Relaxed point defects in MnNbCo2 (Fm-3m)

Each is one defect in a periodic cell, named by the atoms that it adds and removes. Nearby atoms may have rearranged, and its site needn't be the most stable one. Unless it was free, the lattice is the bulk crystal's, which may come from another functional.

One Nb vacancy (Co32Mn16Nb15, net moment 97.4 μB), relaxed in r2SCAN:
63
Lattice="-5.9635 5.9635 -5.9635 5.9635 5.9635 -5.9635 5.9635 -5.9635 -5.9635" pbc="T T T"
Co 4.497 4.497 -16.369
Nb 2.981 2.98 -14.904
Co 1.484 1.484 -13.409
Co 10.436 1.486 -13.407
Co 7.444 4.442 -13.406
Co 4.478 4.478 -13.41
Co 4.443 7.443 -13.406
Co 1.486 10.436 -13.407
Mn 0.001 0.001 -11.908
Nb 2.985 -0.006 -11.916
Nb -0.006 2.985 -11.916
Mn 2.98 2.98 -11.918
Nb 5.948 2.971 -11.911
Mn 8.943 2.978 -11.919
Nb 2.971 5.948 -11.911
Mn 5.947 5.947 -11.91
Mn 2.978 8.943 -11.919
Co 1.485 -1.484 -10.418
Co -1.483 1.485 -10.418
Co 1.541 1.541 -10.399
Co 4.423 1.523 -10.385
Co 7.449 1.481 -10.435
Co 1.523 4.423 -10.385
Co 4.406 4.406 -10.369
Co 7.447 4.478 -10.441
Co 1.481 7.449 -10.435
Co 4.478 7.447 -10.441
Mn 5.956 -2.984 -8.941
Mn 2.964 0.026 -8.927
Nb 5.953 -0.006 -8.948
Mn 8.942 -0.007 -8.942
Nb 0.055 0.055 -8.864
Co 2.942 2.942 -8.904
Mn 0.026 2.964 -8.927
Mn 5.956 2.98 -8.943
Nb 8.941 2.98 -8.943
Nb 5.948 5.948 -8.934
Mn -2.984 5.956 -8.941
Nb -0.006 5.953 -8.948
Mn 2.98 5.956 -8.943
Mn -0.007 8.942 -8.942
Nb 2.981 8.941 -8.943
Co 4.436 1.541 -7.504
Co 1.541 4.436 -7.504
Co 4.423 4.423 -7.486
Co 4.456 -1.484 -7.447
Co 7.444 -1.491 -7.448
Co 7.447 1.484 -7.447
Co -1.483 4.456 -7.447
Co -1.491 7.444 -7.448
Co 1.484 7.446 -7.447
Mn 5.945 0.001 -5.964
Nb 2.901 0.055 -6.018
Nb 0.055 2.901 -6.018
Mn 2.964 2.964 -5.988
Nb 5.953 2.985 -5.957
Mn 0.001 5.945 -5.964
Nb 2.985 5.953 -5.957
Co 4.442 -1.467 -4.496
Co 4.456 1.485 -4.479
Co -1.467 4.442 -4.496
Co 1.485 4.456 -4.479
Co 1.48 1.48 -4.442

One Mn vacancy (Co32Mn15Nb16, net moment 92.1 μB), relaxed in r2SCAN:
63
Lattice="-5.9635 5.9635 -5.9635 5.9635 5.9635 -5.9635 5.9635 -5.9635 -5.9635" pbc="T T T"
Co 4.472 4.472 -16.368
Co 4.475 4.475 -13.423
Co 7.451 4.475 -13.422
Co 4.475 7.45 -13.422
Nb 2.957 0.012 -11.915
Nb 0.012 2.956 -11.915
Mn 2.982 2.982 -11.92
Nb 5.971 2.972 -11.933
Mn 8.941 2.973 -11.926
Nb 2.973 5.971 -11.933
Mn 2.974 8.941 -11.926
Co 7.494 1.449 -10.477
Co 10.438 1.473 -10.453
Co 4.476 4.475 -10.456
Co 1.45 7.493 -10.477
Co 1.473 10.438 -10.453
Co 1.534 1.534 -10.393
Co 4.473 1.501 -10.425
Co 1.501 4.472 -10.425
Co 7.436 4.471 -10.42
Co 4.471 7.436 -10.42
Nb 0.012 0.012 -8.97
Nb 5.971 -0.006 -8.954
Mn 8.941 0 -8.953
Mn 5.972 2.969 -8.957
Nb 8.95 2.972 -8.954
Nb -0.006 5.971 -8.954
Mn 2.97 5.972 -8.957
Mn 0 8.941 -8.953
Nb 2.972 8.95 -8.954
Mn 2.982 0.006 -8.944
Mn 0.007 2.982 -8.944
Nb 3.072 3.072 -8.855
Nb 5.87 5.87 -8.818
Co 4.472 -4.441 -7.454
Co 4.475 -1.497 -7.452
Co 7.451 -1.496 -7.452
Co 1.501 1.501 -7.454
Co 4.476 1.47 -7.451
Co 7.436 1.507 -7.456
Co -4.441 4.472 -7.454
Co -1.496 4.475 -7.452
Co 1.47 4.475 -7.451
Co 1.507 7.436 -7.456
Co -1.496 7.45 -7.452
Nb 5.87 3.108 -6.056
Nb 3.109 5.87 -6.056
Mn 0 0 -5.958
Nb 2.973 -0.006 -5.955
Mn 5.963 0.005 -5.963
Nb -0.006 2.972 -5.955
Mn 2.97 2.969 -5.955
Mn 0.006 5.963 -5.963
Co 5.954 5.954 -5.973
Co 4.475 -1.496 -4.476
Co 4.471 1.507 -4.49
Co -1.496 4.475 -4.476
Co 1.507 4.471 -4.49
Co 1.45 1.449 -4.433
Mn 2.974 0 -2.985
Mn 0 2.973 -2.985
Nb 2.972 2.972 -2.977
Co 1.473 1.473 -1.489

One Co vacancy (Co31Mn16Nb16, net moment 94 μB), relaxed in r2SCAN:
63
Lattice="-5.9635 5.9635 -5.9635 5.9635 5.9635 -5.9635 5.9635 -5.9635 -5.9635" pbc="T T T"
Co 4.486 4.486 -16.402
Nb 2.99 2.99 -14.914
Mn 5.963 2.99 -14.909
Mn 2.99 5.963 -14.909
Co 4.508 4.508 -13.453
Co 4.459 1.493 -13.404
Co 1.493 4.459 -13.404
Mn 2.99 2.99 -11.935
Nb 5.968 2.99 -11.935
Nb 2.99 5.968 -11.935
Nb 2.896 0.086 -11.841
Nb 0.086 2.896 -11.841
Co 4.459 -1.477 -10.434
Co 4.495 1.491 -10.436
Co 7.454 1.491 -10.436
Co 10.413 1.491 -10.436
Co -1.477 4.459 -10.434
Co 1.491 4.495 -10.436
Co 4.459 4.459 -10.439
Co 1.491 7.454 -10.436
Co 1.491 10.413 -10.436
Nb 0.086 0.086 -9.031
Nb 2.896 2.896 -9.031
Nb 5.955 5.955 -8.95
Nb 2.99 -2.987 -8.937
Mn 5.963 -2.982 -8.937
Mn 2.99 -0.008 -8.937
Nb 5.968 -0.008 -8.937
Nb -2.987 2.99 -8.937
Mn -0.008 2.99 -8.937
Mn 5.955 2.982 -8.945
Mn -2.982 5.963 -8.937
Nb -0.008 5.968 -8.937
Mn 2.982 5.955 -8.945
Co 1.493 -1.477 -7.468
Co -1.477 1.493 -7.468
Co 4.459 1.488 -7.468
Co 7.454 1.491 -7.454
Co 4.437 4.437 -7.49
Co 1.488 4.459 -7.468
Co 1.491 7.454 -7.454
Co 4.486 -4.475 -7.441
Co 4.508 -1.526 -7.419
Co 1.491 1.491 -7.432
Co -4.475 4.486 -7.441
Co -1.526 4.508 -7.419
Mn 2.99 -2.982 -5.964
Mn 0 0 -5.972
Nb 2.99 -0.008 -5.959
Mn 5.963 -0.008 -5.964
Mn -2.982 2.99 -5.964
Nb -0.008 2.99 -5.959
Mn 2.982 2.982 -5.972
Nb 5.955 2.977 -5.972
Mn -0.008 5.963 -5.964
Nb 2.977 5.955 -5.972
Mn 5.955 5.955 -5.972
Co 1.491 -1.491 -4.473
Co -1.491 1.491 -4.473
Co 1.491 1.491 -4.473
Co 4.473 1.491 -4.473
Co 1.491 4.473 -4.473
Co 1.491 1.491 -1.514
